Relaxed structures from a DFT study of an O vacancy holding one H in amorphous In-Ga-Zn oxide (In:Ga:Zn = 1:4:1)

They can include metastable forms and reference structures, such as a clean host or a free molecule. Learned potentials proposed many of the starting structures, and made any amorphous part.

A periodic cell (Ga48HIn12O101Zn12, charge +1), relaxed in r2SCAN:
174
Lattice="12.821 0 0 0 12.821 0 0 0 12.821" pbc="T T T"
O 6.028 4.931 0.103
Ga 4.483 1.266 0.286
O 10.909 1.587 0.274
O 11.938 11.479 0.298
O 6.281 1.857 0.536
O 0.269 7.787 0.525
O 10.47 9 0.487
In 3.661 11.183 0.459
O 8.782 3.777 0.58
O 1.391 4.843 0.607
In 4.554 6.36 0.702
Ga 12.704 1.559 0.756
O 10.628 6.227 0.825
O 2.781 7.399 0.806
Zn 7.71 7.352 0.842
Ga 6.934 3.569 0.928
O 7.689 9.316 1.143
O 3.443 2.763 1.246
O 1.731 10.371 1.249
Ga 7.43 0.535 1.38
Ga 11.532 7.743 1.553
O 3.863 0.119 1.665
Ga 9.552 5.052 1.745
O 0.745 0.273 1.794
O 5.953 7.488 1.803
Ga 1.48 8.602 1.794
Ga 9.348 9.731 1.755
Ga 0.152 11.232 1.858
Zn 10.081 2.197 2
O 4.514 10.125 2.101
O 0.126 2.862 2.153
Ga 6.148 9.304 2.212
Ga 0.591 4.686 2.275
Zn 2.408 1.109 2.424
O 8.295 6.209 2.437
O 8.334 1.667 2.488
O 12.429 9.269 2.45
O 6.564 12.321 2.6
O 6.62 3.828 2.732
O 9.439 11.275 2.74
O 4.288 5.529 2.775
O 12.478 6.237 2.774
O 10.433 3.942 2.874
Zn 3.58 3.72 2.977
Zn 6.298 5.724 3.001
O 10.055 8.494 3.083
O 11.076 1.033 3.191
Zn 5.137 0.52 3.587
O 1.81 4.52 3.626
O 1.801 8.013 3.56
O 12.172 11.441 3.626
Ga 12.576 1.91 3.709
Ga 7.795 11.518 3.72
Ga 7.522 2.621 3.84
O 6.942 9.858 3.827
Ga 3.827 10.371 3.819
O 3.626 1.935 3.865
Ga 11.333 9.637 4.008
O 2.039 10.875 4.149
In 3.33 6.766 4.163
Ga 10.477 12.419 4.199
In 8.756 7.138 4.262
O 1.25 0.988 4.497
Ga 12.205 6.714 4.509
O 4.337 8.677 4.476
Ga 10.367 4.151 4.733
O 6.586 6.621 4.679
O 4.538 11.813 4.727
O 6.345 1.604 4.753
O 10.478 6.069 4.763
Ga 0.646 12.09 4.863
O 8.734 12.606 4.863
O 12.092 3.105 5.045
O 8.637 3.474 5.016
O 12.22 8.423 5.151
In 1.322 9.28 5.28
Zn 1.092 4.326 5.415
Ga 2.845 1.62 5.506
In 6.234 8.718 5.498
O 10.504 10.506 5.473
O 11.649 0.232 5.695
O 8.302 8.399 5.785
O 2.698 5.802 5.926
O 0.067 5.978 6.16
Ga 6.163 5.782 6.306
O 0.463 11.007 6.348
Zn 5.729 2.416 6.37
O 2.263 3.115 6.441
O 5.089 4.29 6.367
Ga 4.877 11.983 6.525
Ga 11.532 1.969 6.598
H 1.996 0.163 6.736
O 4.24 1.019 6.665
O 10.479 4.273 6.651
O 2.434 8.36 6.742
In 8.331 0.408 6.871
O 7.804 5.321 6.88
O 5.132 9.97 6.906
O 6.658 12.076 6.901
O 9.765 1.875 7.004
Ga 8.751 3.514 7.026
O 5.379 7.3 7.012
In 9.784 9.031 7.036
Ga 11.368 11.526 6.972
Ga 3.453 4.479 7.204
Ga 11.308 5.76 7.26
Ga 1.543 6.798 7.298
Ga 4.1 8.517 7.538
O 7.263 2.36 7.598
O 10.029 6.988 7.814
O 9.701 11.949 7.822
O 12.636 2.612 7.872
Ga 1.272 12.344 8.008
O 11.349 9.94 8.109
O 12.3 12.671 8.23
Zn 1.691 2.541 8.397
O 2.526 5.655 8.411
Ga 8.581 5.928 8.434
O 8.278 9.651 8.381
O 0.398 7.787 8.456
In 6.392 10.788 8.585
O 4.451 11.853 8.63
Zn 4.245 1.04 8.745
O 3.641 3.257 8.73
O 12.117 5.274 8.809
O 8.77 4.142 8.944
Ga 0.103 9.524 8.938
O 1.502 10.743 8.914
O 2.239 0.765 9.213
O 3.799 8.798 9.303
Ga 7.264 2.993 9.436
Ga 12.069 3.587 9.488
Ga 9.245 11.244 9.507
O 7.614 6.864 9.668
O 7.59 12.081 9.691
Ga 11.534 0.487 9.765
O 5.666 1.8 9.868
Ga 8.019 8.632 9.943
O 11.01 2.196 10.024
Zn 12.429 6.78 9.956
In 3.254 10.821 10.042
O 1.047 3.508 10.052
Ga 2.085 5.022 10.087
O 6.122 4.37 10.159
O 6.389 9.429 10.242
Ga 4.54 3.296 10.4
O 10.378 12.196 10.632
O 9.319 9.712 10.723
Ga 4.884 8.559 10.806
O 12.499 9.845 10.815
O 0.102 0.22 10.941
O 8.063 2.142 10.876
O 1.27 6.435 10.908
O 10.937 7.43 10.924
Ga 1.867 0.944 11.08
In 6.872 0.415 11.232
O 10.858 4.557 11.233
Ga 6.692 5.794 11.226
O 3.369 4.54 11.387
Ga 10.885 9.167 11.522
O 3.525 1.959 11.55
In 9.814 2.847 11.639
O 5.309 7.011 11.604
O 3.913 9.794 11.74
Ga 0.32 11.374 11.694
O 2.195 11.903 11.676
Ga 10.112 6.083 11.848
O 8.276 6.396 12.112
O 5.12 12.537 12.174
O 1.142 2.108 12.394
Ga 2.446 3.413 12.642
Zn 10.256 12.498 12.572
Ga 1.421 6.551 12.688
O 8.344 12.698 12.794

A periodic cell (Ga48HIn12O101Zn12, charge +1), relaxed in HSE06:
174
Lattice="12.821 0 0 0 12.821 0 0 0 12.821" pbc="T T T"
O 6.011 4.958 0.13
Ga 4.493 1.253 0.265
O 10.906 1.602 0.271
O 11.96 11.502 0.297
In 3.664 11.175 0.446
O 0.276 7.769 0.538
O 10.481 9.029 0.482
O 6.271 1.879 0.551
O 8.759 3.797 0.581
O 1.402 4.836 0.615
Ga 12.701 1.571 0.75
In 4.559 6.395 0.721
O 10.595 6.259 0.849
O 2.781 7.398 0.79
Ga 6.919 3.589 0.941
Zn 7.706 7.358 0.863
O 3.432 2.756 1.245
O 7.697 9.322 1.163
O 1.737 10.373 1.259
Ga 7.422 0.562 1.381
Ga 11.532 7.758 1.548
O 3.844 0.107 1.611
Ga 9.536 5.056 1.749
O 0.737 0.299 1.81
O 5.948 7.509 1.816
Ga 1.478 8.604 1.793
Ga 9.359 9.731 1.76
Ga 0.166 11.248 1.854
Zn 10.086 2.195 2.015
O 0.085 2.868 2.145
O 4.522 10.141 2.102
Ga 6.153 9.32 2.219
Ga 0.591 4.676 2.276
Zn 2.427 1.12 2.389
O 12.433 9.266 2.443
O 8.326 1.689 2.49
O 8.288 6.216 2.454
O 6.574 12.348 2.61
O 6.612 3.842 2.743
O 9.444 11.269 2.748
O 4.276 5.556 2.795
O 12.49 6.222 2.786
O 10.407 3.948 2.877
Zn 3.573 3.729 2.968
Zn 6.29 5.737 3.018
O 10.067 8.496 3.08
O 11.076 1.018 3.199
Zn 5.158 0.53 3.627
O 1.796 4.462 3.623
O 1.829 8.029 3.553
O 12.191 11.433 3.622
Ga 12.58 1.896 3.698
Ga 7.801 11.523 3.711
Ga 7.522 2.641 3.843
O 6.932 9.877 3.834
Ga 3.839 10.378 3.822
O 3.627 1.918 3.855
Ga 11.348 9.632 4.003
In 3.348 6.797 4.182
O 2.058 10.874 4.172
Ga 10.481 12.402 4.204
In 8.768 7.142 4.261
O 1.241 0.988 4.523
Ga 12.199 6.707 4.509
O 4.352 8.687 4.484
Ga 10.361 4.147 4.734
O 6.601 6.628 4.693
O 4.553 11.81 4.738
O 6.352 1.632 4.767
O 10.475 6.068 4.763
Ga 0.654 12.084 4.869
O 8.738 12.587 4.87
O 12.072 3.087 5.032
O 8.635 3.479 5.024
O 12.246 8.418 5.129
In 1.329 9.28 5.275
Zn 1.095 4.329 5.414
Ga 2.846 1.625 5.493
In 6.247 8.721 5.499
O 10.516 10.495 5.466
O 11.641 0.215 5.697
O 8.313 8.415 5.76
O 2.692 5.812 5.913
O 0.061 5.977 6.164
Ga 6.167 5.79 6.313
O 0.46 10.995 6.341
Zn 5.732 2.425 6.392
O 2.273 3.116 6.435
O 5.088 4.306 6.375
Ga 4.882 11.986 6.532
Ga 11.524 1.954 6.57
O 10.475 4.272 6.646
H 1.994 0.136 6.742
O 4.228 1.016 6.662
O 2.434 8.361 6.738
In 8.344 0.4 6.863
O 7.794 5.316 6.898
O 5.152 9.974 6.906
O 6.651 12.112 6.939
O 9.763 1.87 6.995
Ga 8.751 3.511 7.03
O 5.376 7.311 7
In 9.771 9.035 7.035
Ga 11.371 11.511 6.968
Ga 3.451 4.485 7.197
Ga 11.299 5.757 7.256
Ga 1.539 6.802 7.298
Ga 4.105 8.53 7.527
O 7.271 2.359 7.609
O 12.642 2.575 7.842
O 10.019 6.986 7.797
O 9.698 11.934 7.819
Ga 1.262 12.334 8.019
O 11.349 9.92 8.088
O 12.292 12.65 8.238
Zn 1.712 2.525 8.378
O 2.513 5.648 8.399
Ga 8.583 5.922 8.44
O 8.263 9.646 8.363
O 0.399 7.774 8.472
In 6.394 10.795 8.589
O 4.446 11.834 8.634
O 3.651 3.266 8.722
Zn 4.25 1.02 8.753
O 12.076 5.253 8.813
O 8.768 4.139 8.941
Ga 0.092 9.512 8.936
O 1.493 10.729 8.913
O 2.24 0.756 9.213
O 3.801 8.796 9.293
Ga 7.271 2.991 9.444
Ga 12.091 3.548 9.425
Ga 9.247 11.246 9.508
O 7.627 6.861 9.673
O 7.591 12.057 9.712
Ga 11.533 0.49 9.765
O 5.669 1.799 9.869
Ga 8.012 8.631 9.921
O 11.023 2.202 10.03
O 1.051 3.498 10.012
Zn 12.42 6.746 9.967
In 3.241 10.804 10.027
Ga 2.087 5.007 10.075
O 6.133 4.358 10.193
O 6.383 9.42 10.22
Ga 4.542 3.288 10.391
O 10.377 12.202 10.629
O 9.325 9.7 10.69
Ga 4.883 8.56 10.796
O 12.485 9.849 10.808
O 0.107 0.216 10.927
O 8.08 2.13 10.871
O 1.263 6.4 10.915
O 10.936 7.424 10.941
Ga 1.871 0.933 11.078
In 6.893 0.41 11.233
Ga 6.678 5.8 11.243
O 10.819 4.576 11.276
O 3.36 4.512 11.369
O 3.527 1.943 11.549
Ga 10.877 9.161 11.512
In 9.812 2.864 11.636
O 5.296 7.019 11.607
O 3.924 9.81 11.721
Ga 0.314 11.374 11.681
O 2.19 11.888 11.658
Ga 10.086 6.099 11.872
O 8.254 6.415 12.121
O 5.158 12.538 12.171
O 1.144 2.104 12.386
Ga 2.448 3.404 12.64
Zn 10.258 12.521 12.568
Ga 1.422 6.538 12.69
O 8.34 12.713 12.808

A periodic cell (Ga48HIn12O101Zn12, net moment 1 μB), relaxed in r2SCAN:
174
Lattice="12.821 0 0 0 12.821 0 0 0 12.821" pbc="T T T"
O 10.862 1.576 0.222
O 6.087 5.029 0.249
Ga 4.522 1.478 0.277
O 11.876 11.422 0.343
O 2.814 7.452 0.408
O 0.268 7.738 0.401
In 3.78 11.403 0.367
O 10.534 9.009 0.514
Ga 12.69 1.577 0.627
O 6.336 1.953 0.574
O 8.726 3.833 0.634
O 1.429 4.87 0.603
O 1.587 10.46 0.7
In 4.511 6.359 0.787
Zn 7.582 7.362 0.93
O 10.576 6.313 0.977
O 3.727 3.065 1.097
Ga 6.906 3.634 1.066
O 7.749 9.318 1.227
Ga 7.435 0.573 1.312
Ga 1.603 8.685 1.412
O 3.827 0.308 1.602
Ga 11.644 7.791 1.585
O 0.648 0.278 1.682
Ga 9.462 5.105 1.8
Ga 9.443 9.776 1.768
O 5.859 7.595 1.948
Ga 0.209 11.216 1.906
Zn 10.082 2.217 1.975
O 12.677 2.93 1.976
O 4.538 10.278 2
Ga 0.552 4.663 2.215
Ga 6.145 9.441 2.177
O 12.662 9.267 2.41
O 8.327 1.655 2.496
O 6.549 12.345 2.518
O 8.178 6.246 2.603
Zn 2.294 0.594 2.709
O 9.399 11.354 2.689
O 4.151 5.599 2.8
O 12.666 6.298 2.8
O 6.577 3.867 2.886
O 10.32 3.961 2.892
Zn 3.507 3.686 2.957
O 2.537 8.577 2.995
O 10.256 8.591 3.103
O 11.056 1.042 3.193
Zn 6.168 5.775 3.18
Zn 5.041 0.541 3.384
O 1.848 11.38 3.381
Ga 3.401 10.287 3.49
Ga 12.548 2.029 3.595
O 1.639 4.099 3.563
O 12.077 11.387 3.656
Ga 7.777 11.597 3.665
O 6.911 9.944 3.825
O 3.592 1.907 3.896
Ga 7.477 2.541 3.866
Ga 11.675 9.558 4.129
Ga 10.475 12.399 4.124
In 3.505 7.126 4.19
In 8.971 7.298 4.198
O 1.139 1.061 4.407
Ga 12.267 6.695 4.546
O 4.259 11.881 4.475
Ga 10.314 4.122 4.734
O 10.522 6.051 4.716
O 6.344 1.409 4.756
Ga 0.654 12.089 4.753
O 5.756 6.841 4.859
O 4.117 9.182 4.882
O 8.766 12.524 4.895
O 11.932 3.043 5.007
O 8.583 3.394 5.039
O 12.511 8.342 5.176
Zn 1.264 4.508 5.373
Ga 2.745 1.719 5.534
In 6.22 8.892 5.479
O 10.62 10.337 5.575
O 11.669 0.086 5.724
O 2.562 6.064 5.7
O 8.238 8.324 5.752
O 4.968 4.184 6.049
Ga 4.926 12.273 6.111
O 0.006 5.886 6.198
Zn 5.683 2.441 6.273
Ga 5.996 5.689 6.32
O 1.15 11.258 6.304
O 2.331 3.285 6.435
Ga 11.502 1.89 6.501
O 10.383 4.256 6.633
In 3.023 10.22 6.557
H 1.822 0.738 6.74
O 4.259 1.08 6.71
O 7.719 5.431 6.705
O 6.566 11.774 6.696
In 8.206 0.339 6.854
O 9.745 1.768 6.976
Ga 8.733 3.395 6.985
In 9.806 8.971 7.043
Ga 11.21 11.552 7.032
O 2.667 8.311 7.132
Ga 3.557 4.71 7.233
Ga 1.396 6.953 7.165
Ga 11.263 5.694 7.26
O 5.436 9.097 7.37
O 7.213 2.254 7.528
O 4.852 6.188 7.699
O 12.661 2.491 7.751
O 9.984 6.95 7.761
O 9.571 11.914 7.805
Ga 1.269 12.419 7.938
Ga 4.215 7.842 8.053
Zn 1.8 2.557 8.242
O 2.215 5.643 8.226
O 11.345 10 8.15
Ga 8.476 5.924 8.313
O 12.294 12.576 8.291
O 0.248 7.812 8.42
O 8.333 9.579 8.418
In 6.342 10.626 8.561
Zn 4.309 0.809 8.788
O 3.635 3.514 8.755
O 8.629 4.121 8.79
O 1.59 10.697 8.782
O 4.473 11.653 8.772
O 11.918 5.165 8.857
Ga 0.099 9.556 8.962
O 2.276 0.772 9.139
Ga 12.152 3.434 9.31
Ga 7.226 2.958 9.405
Ga 9.206 11.207 9.513
O 7.524 12.049 9.563
O 7.661 6.81 9.689
O 3.79 8.558 9.656
O 5.649 1.798 9.782
Ga 11.598 0.423 9.873
O 1.087 3.38 9.931
Ga 2.091 4.935 9.926
Zn 12.33 6.717 9.902
Ga 8.101 8.572 10.008
O 11.086 2.166 10.057
In 3.217 10.657 10.1
O 6.182 4.317 10.308
O 6.496 9.401 10.346
Ga 4.538 3.332 10.371
O 10.309 12.214 10.617
O 8.117 2.09 10.774
O 1.157 6.269 10.78
O 9.369 9.717 10.763
O 12.595 9.89 10.843
Ga 1.891 0.992 11.024
O 10.944 7.466 10.971
Ga 5.019 8.593 11.041
O 0.144 0.16 11.082
In 6.928 0.389 11.158
O 3.346 4.61 11.314
Ga 6.744 5.781 11.325
O 10.742 4.621 11.376
O 3.564 2.013 11.481
In 9.805 2.865 11.628
Ga 10.973 9.219 11.555
O 2.356 12.003 11.567
O 5.454 7.045 11.784
O 4.071 9.901 11.843
Ga 0.506 11.3 11.942
Ga 10.103 6.176 11.97
O 8.274 6.52 12.193
O 5.239 12.705 12.245
O 1.22 2.156 12.377
Ga 1.409 6.492 12.523
Ga 2.5 3.489 12.611
Zn 10.278 12.454 12.587
O 8.35 12.7 12.747

A periodic cell (Ga48HIn12O101Zn12, net moment 1 μB), relaxed in HSE06:
174
Lattice="12.821 0 0 0 12.821 0 0 0 12.821" pbc="T T T"
O 10.809 1.563 0.191
O 11.72 11.27 0.2
Ga 4.458 1.462 0.27
O 6.071 5.031 0.331
O 2.783 7.399 0.348
In 3.751 11.367 0.291
O 0.222 7.642 0.373
O 10.459 8.904 0.53
Ga 12.632 1.57 0.575
O 6.257 1.957 0.626
O 1.401 4.822 0.591
O 8.688 3.765 0.711
O 1.491 10.403 0.671
In 4.487 6.361 0.795
O 10.538 6.267 1.028
Zn 7.532 7.331 0.975
O 3.639 2.99 1.097
Ga 6.867 3.613 1.135
O 7.699 9.295 1.218
Ga 1.544 8.618 1.306
O 0.52 0.102 1.434
Ga 7.335 0.586 1.361
O 3.672 0.255 1.554
Ga 11.614 7.718 1.582
Ga 9.422 5.067 1.833
Ga 9.394 9.713 1.772
Ga 12.807 11.102 1.767
Zn 9.97 2.202 1.948
O 12.681 2.892 1.946
O 5.794 7.609 1.966
O 4.51 10.318 1.985
Ga 0.558 4.625 2.213
Ga 6.106 9.434 2.175
O 12.583 9.224 2.36
Zn 2.068 0.418 2.552
O 8.25 1.607 2.585
O 8.139 6.211 2.647
O 9.383 11.317 2.648
O 6.477 12.393 2.626
O 4.173 5.559 2.794
O 12.653 6.251 2.793
O 10.28 3.916 2.917
O 2.459 8.426 2.892
Zn 3.518 3.601 2.969
O 6.535 3.781 2.97
O 11.002 0.993 3.094
O 10.202 8.58 3.133
Zn 6.164 5.708 3.219
Zn 4.722 0.247 3.254
Ga 3.263 10.059 3.341
O 1.945 11.332 3.463
Ga 12.451 2.004 3.552
O 1.669 4.112 3.554
O 12.103 11.35 3.62
Ga 7.797 11.591 3.645
O 6.919 9.952 3.792
O 3.786 1.894 3.998
Ga 7.466 2.508 3.976
O 1.067 1.011 4.132
In 3.545 7.074 4.148
Ga 11.638 9.54 4.12
Ga 10.495 12.369 4.079
In 8.958 7.273 4.221
Ga 12.26 6.679 4.529
O 10.518 6.039 4.683
O 4.147 9.118 4.708
Ga 0.683 12.114 4.741
Ga 10.295 4.113 4.754
O 4.357 11.899 4.818
O 5.843 6.846 4.859
O 8.812 12.482 4.875
O 11.881 3.001 4.976
O 8.567 3.418 5.114
O 12.509 8.333 5.126
O 6.562 1.397 5.167
Zn 1.349 4.544 5.367
In 6.23 8.904 5.426
Ga 2.972 1.767 5.629
O 10.625 10.335 5.573
O 11.678 0.077 5.675
O 2.615 6.116 5.695
O 8.233 8.327 5.754
Ga 5.449 0.016 5.896
O 5.046 4.302 6.097
O 0.046 5.911 6.176
O 1.256 11.421 6.342
O 2.46 3.385 6.443
Ga 6.079 5.793 6.381
In 3.267 10.413 6.355
H 1.956 0.86 6.45
Ga 11.561 1.864 6.477
Zn 5.808 2.672 6.58
O 10.418 4.317 6.637
In 8.323 0.416 6.822
O 7.756 5.428 6.849
O 6.697 11.919 6.82
O 4.446 1.254 6.874
O 9.818 1.823 6.997
O 2.629 8.478 7.025
In 9.789 8.993 7.046
Ga 11.21 11.559 7.015
Ga 8.813 3.466 7.085
Ga 1.418 7.059 7.135
Ga 3.586 4.853 7.213
O 5.361 9.269 7.249
Ga 11.323 5.737 7.269
O 7.343 2.347 7.7
O 12.73 2.519 7.679
O 4.877 6.351 7.666
O 10.031 6.989 7.759
O 9.603 11.96 7.825
Ga 4.151 7.98 7.95
Ga 1.256 12.316 8.024
O 11.341 10.014 8.124
Zn 1.868 2.576 8.179
O 2.249 5.766 8.205
O 12.281 12.64 8.236
Ga 8.575 5.956 8.414
O 0.216 7.791 8.411
O 8.328 9.623 8.41
In 6.324 10.698 8.548
Zn 4.368 0.742 8.827
O 3.65 3.704 8.814
O 8.748 4.173 8.921
O 11.892 5.153 8.874
O 1.474 10.688 8.926
O 4.469 11.634 8.888
Ga 0.044 9.51 8.983
O 2.255 0.758 9.052
Ga 12.225 3.426 9.248
Ga 7.299 3.012 9.505
Ga 9.189 11.232 9.511
O 3.771 8.536 9.621
O 7.508 12.023 9.659
Ga 11.573 0.435 9.834
O 5.655 1.829 9.841
O 7.735 6.846 9.762
O 1.15 3.385 9.864
Ga 2.192 4.926 9.863
Zn 12.339 6.685 9.934
O 11.14 2.194 10.029
Ga 8.085 8.627 9.997
In 3.182 10.578 10.076
O 6.448 9.386 10.277
Ga 4.556 3.339 10.396
O 6.214 4.332 10.367
O 10.265 12.278 10.594
O 1.187 6.209 10.745
O 9.366 9.739 10.763
O 8.133 2.092 10.856
O 12.552 9.827 10.851
O 0.133 0.114 11.012
Ga 1.872 0.954 10.981
O 10.928 7.449 10.992
Ga 5.004 8.554 10.997
In 6.911 0.399 11.196
O 3.358 4.578 11.358
Ga 6.755 5.781 11.387
O 3.523 1.968 11.456
O 10.779 4.624 11.486
O 2.329 11.966 11.542
In 9.849 2.881 11.593
Ga 10.94 9.208 11.595
O 5.471 7.049 11.813
O 4.035 9.836 11.83
Ga 0.459 11.275 11.882
Ga 10.097 6.178 12.012
O 1.164 2.129 12.317
O 8.269 6.441 12.281
O 5.232 12.7 12.31
Ga 1.389 6.413 12.486
Ga 2.451 3.449 12.585
Zn 10.181 12.459 12.553
O 8.26 12.697 12.815

A periodic cell (Ga48HIn12O101Zn12, charge -1), relaxed in r2SCAN:
174
Lattice="12.821 0 0 0 12.821 0 0 0 12.821" pbc="T T T"
O 10.875 1.577 0.22
O 6.099 5.039 0.215
Ga 4.529 1.479 0.288
O 2.821 7.443 0.427
O 0.286 7.75 0.407
In 3.812 11.396 0.373
O 11.879 11.439 0.357
O 10.546 9.016 0.509
Ga 12.702 1.562 0.643
O 6.339 1.97 0.568
O 8.74 3.85 0.612
O 1.417 4.867 0.605
O 1.582 10.472 0.723
In 4.523 6.356 0.773
Zn 7.607 7.363 0.909
Ga 6.918 3.649 1.037
O 10.602 6.314 0.955
O 3.741 3.079 1.102
O 7.761 9.316 1.203
Ga 7.443 0.585 1.287
Ga 1.622 8.695 1.429
O 3.824 0.306 1.589
Ga 11.654 7.8 1.58
O 0.654 0.278 1.724
Ga 9.484 5.113 1.784
Ga 9.447 9.78 1.763
O 5.887 7.575 1.93
Ga 0.203 11.218 1.923
Zn 10.106 2.223 1.971
O 12.684 2.919 1.988
O 4.545 10.236 1.979
Ga 0.549 4.657 2.22
Ga 6.159 9.425 2.17
O 12.658 9.275 2.418
O 8.341 1.677 2.463
O 6.57 12.34 2.478
O 8.21 6.26 2.577
Zn 2.325 0.546 2.748
O 9.404 11.362 2.675
O 6.6 3.904 2.85
O 4.151 5.606 2.795
O 12.666 6.293 2.799
O 10.341 3.974 2.878
Zn 3.509 3.693 2.959
O 2.527 8.599 3.017
O 10.261 8.593 3.095
O 11.059 1.05 3.197
Zn 6.179 5.791 3.17
Zn 5.093 0.55 3.418
O 1.863 11.378 3.45
Ga 3.468 10.301 3.533
Ga 12.564 2.016 3.612
O 1.637 4.092 3.569
Ga 7.768 11.589 3.645
O 12.06 11.396 3.657
Ga 7.5 2.583 3.83
O 6.967 9.907 3.8
O 3.592 1.908 3.882
Ga 11.678 9.562 4.135
Ga 10.456 12.415 4.131
In 3.52 7.14 4.191
In 8.972 7.307 4.185
O 4.377 11.846 4.375
O 1.147 1.051 4.452
Ga 12.27 6.696 4.544
O 6.373 1.465 4.705
Ga 10.325 4.131 4.726
O 10.524 6.056 4.718
O 4.205 9.105 4.83
Ga 0.625 12.079 4.777
O 5.816 6.795 4.862
O 8.74 12.508 4.89
O 11.935 3.049 5.008
O 8.591 3.437 5.01
O 12.517 8.339 5.175
Zn 1.257 4.496 5.38
Ga 2.765 1.721 5.524
In 6.234 8.882 5.472
O 10.623 10.323 5.577
O 11.617 0.121 5.717
O 2.567 6.042 5.689
O 8.254 8.306 5.757
O 4.956 4.142 6.08
O 0.005 5.888 6.197
Ga 4.689 12.051 6.177
Zn 5.655 2.368 6.254
Ga 5.989 5.651 6.324
O 2.309 3.258 6.449
O 0.864 11.196 6.352
Ga 11.453 1.908 6.513
O 10.381 4.246 6.634
In 2.856 10.287 6.64
O 4.213 1.024 6.671
O 7.708 5.375 6.74
O 6.458 11.799 6.706
H 1.782 0.672 6.762
In 8.152 0.311 6.853
O 9.687 1.773 6.952
Ga 8.698 3.412 6.966
In 9.806 8.973 7.045
Ga 11.246 11.545 7.013
O 2.676 8.311 7.078
Ga 3.538 4.718 7.228
Ga 1.402 6.96 7.152
Ga 11.258 5.687 7.256
O 5.584 9.01 7.413
O 7.187 2.27 7.521
O 4.823 6.188 7.675
O 12.622 2.505 7.763
O 9.98 6.945 7.759
O 9.579 11.906 7.762
Ga 1.226 12.448 7.939
Ga 4.241 7.878 8.005
O 2.177 5.636 8.212
O 11.322 10.008 8.185
Zn 1.764 2.555 8.255
Ga 8.483 5.913 8.325
O 12.263 12.595 8.314
O 0.269 7.838 8.415
O 8.352 9.591 8.427
In 6.343 10.643 8.558
Zn 4.304 0.804 8.77
O 3.584 3.565 8.797
O 8.649 4.113 8.807
O 1.591 10.717 8.78
O 11.909 5.181 8.861
Ga 0.09 9.576 8.968
O 4.586 11.719 9.028
O 2.264 0.788 9.155
Ga 12.128 3.453 9.333
Ga 7.221 2.964 9.393
Ga 9.238 11.198 9.476
O 7.569 12.069 9.526
O 3.803 8.59 9.616
O 7.655 6.821 9.68
O 5.636 1.822 9.766
Ga 11.593 0.431 9.897
O 1.064 3.387 9.948
Ga 2.115 4.916 9.917
Zn 12.373 6.728 9.89
Ga 8.097 8.586 10.009
O 11.07 2.169 10.068
In 3.216 10.673 10.121
O 6.18 4.334 10.286
Ga 4.543 3.336 10.38
O 6.51 9.428 10.373
O 10.317 12.197 10.617
O 8.095 2.096 10.776
O 1.188 6.266 10.78
O 9.38 9.714 10.763
O 12.608 9.899 10.854
Ga 1.901 0.993 11.036
O 10.979 7.464 10.967
Ga 5.017 8.608 11.018
O 0.146 0.167 11.099
In 6.917 0.371 11.12
O 3.352 4.611 11.336
Ga 6.748 5.8 11.298
O 10.752 4.608 11.365
O 3.573 2.013 11.494
Ga 10.98 9.218 11.548
In 9.789 2.861 11.631
O 2.355 12.009 11.592
O 5.448 7.052 11.758
Ga 10.124 6.172 11.949
O 4.03 9.864 11.862
Ga 0.514 11.306 11.964
O 8.293 6.523 12.168
O 5.27 12.705 12.268
O 1.231 2.15 12.396
Ga 1.418 6.494 12.527
Ga 2.505 3.49 12.624
Zn 10.277 12.451 12.586
O 8.357 12.717 12.719
